Relaxed crystal structures

Cs3SiS3 (C2/m), relaxed in r2SCAN+rVV10:
{"group": "C2/m", "cell": {"a": 9.224, "b": 13.292, "c": 8.515, "beta": 115.43}, "sites": [["Cs", "4e", 0.25, 0.25, 0], ["Cs", "4h", 0, 0.1737, 0.5], ["Cs", "4i", 0.268, 0, 0.3134], ["Si", "4i", 0.3915, 0, 0.8539], ["S", "4i", 0.1609, 0, 0.8608], ["S", "8j", 0.0896, 0.368, 0.2826]]}

K3SnS3 (C2/m), relaxed in r2SCAN+rVV10:
{"group": "C2/m", "cell": {"a": 8.851, "b": 12.534, "c": 8.506, "beta": 116.5}, "sites": [["K", "4e", 0.25, 0.25, 0], ["K", "4h", 0, 0.1657, 0.5], ["K", "4i", 0.2891, 0, 0.3187], ["Sn", "4i", 0.372, 0, 0.8304], ["S", "4i", 0.1073, 0, 0.8448], ["S", "8j", 0.098, 0.3434, 0.3135]]}

Na3SnS3 (C2/m), relaxed in r2SCAN+rVV10:
{"group": "C2/m", "cell": {"a": 8.097, "b": 11.767, "c": 8.588, "beta": 119.17}, "sites": [["Na", "4e", 0.25, 0.25, 0], ["Na", "4h", 0, 0.1652, 0.5], ["Na", "4i", 0.3058, 0, 0.3491], ["Sn", "4i", 0.3791, 0, 0.8205], ["S", "4i", 0.0692, 0, 0.7856], ["S", "8j", 0.063, 0.3369, 0.3089]]}

Na3SnS3 (R-3), relaxed in r2SCAN+rVV10:
{"group": "R-3", "cell": {"a": 12.004, "c": 8.009}, "sites": [["Na", "18f", 0.3638, 0.2487, 0.9315], ["Sn", "6c", 0, 0, 0.1715], ["S", "18f", 0.1808, 0.2013, 0.2551]]}

Na3GeS3 (R-3), relaxed in r2SCAN+rVV10:
{"group": "R-3", "cell": {"a": 11.588, "c": 7.887}, "sites": [["Na", "18f", 0.3818, 0.2628, 0.9511], ["Ge", "6c", 0, 0, 0.1522], ["S", "18f", 0.1601, 0.1977, 0.2403]]}

Li3GeS3 (R-3), relaxed in r2SCAN+rVV10:
{"group": "R-3", "cell": {"a": 11.478, "c": 6.684}, "sites": [["Li", "18f", 0.3428, 0.2137, 0.9151], ["Ge", "6c", 0, 0, 0.1781], ["S", "18f", 0.1858, 0.1907, 0.2558]]}

K3SnS3 (R-3), relaxed in r2SCAN+rVV10:
{"group": "R-3", "cell": {"a": 12.758, "c": 8.807}, "sites": [["K", "18f", 0.3787, 0.2666, 0.9484], ["Sn", "6c", 0, 0, 0.1585], ["S", "18f", 0.159, 0.1946, 0.2443]]}

Na3SbS3 (R3c), relaxed in r2SCAN+rVV10:
{"group": "R3c", "cell": {"a": 11.403, "c": 8.46}, "sites": [["Na", "18b", 0.2162, 0.2846, 0.25], ["Sb", "6a", 0, 0, 0.0067], ["S", "18b", 0.2132, 0.055, 0.3764]]}

Li3SbS3 (R3c), relaxed in r2SCAN+rVV10:
{"group": "R3c", "cell": {"a": 10.631, "c": 8.383}, "sites": [["Li", "18b", 0.2844, 0.3491, 0.235], ["Sb", "6a", 0, 0, -0.0469], ["S", "18b", 0.2381, 0.1147, 0.3221]]}

Ag3AsS3 (R3c), relaxed in r2SCAN+rVV10:
{"group": "R3c", "cell": {"a": 10.704, "c": 8.838}, "sites": [["Ag", "18b", 0.2502, 0.2935, 0.212], ["As", "6a", 0, 0, 0.0032], ["S", "18b", 0.2144, 0.0943, 0.3767]]}
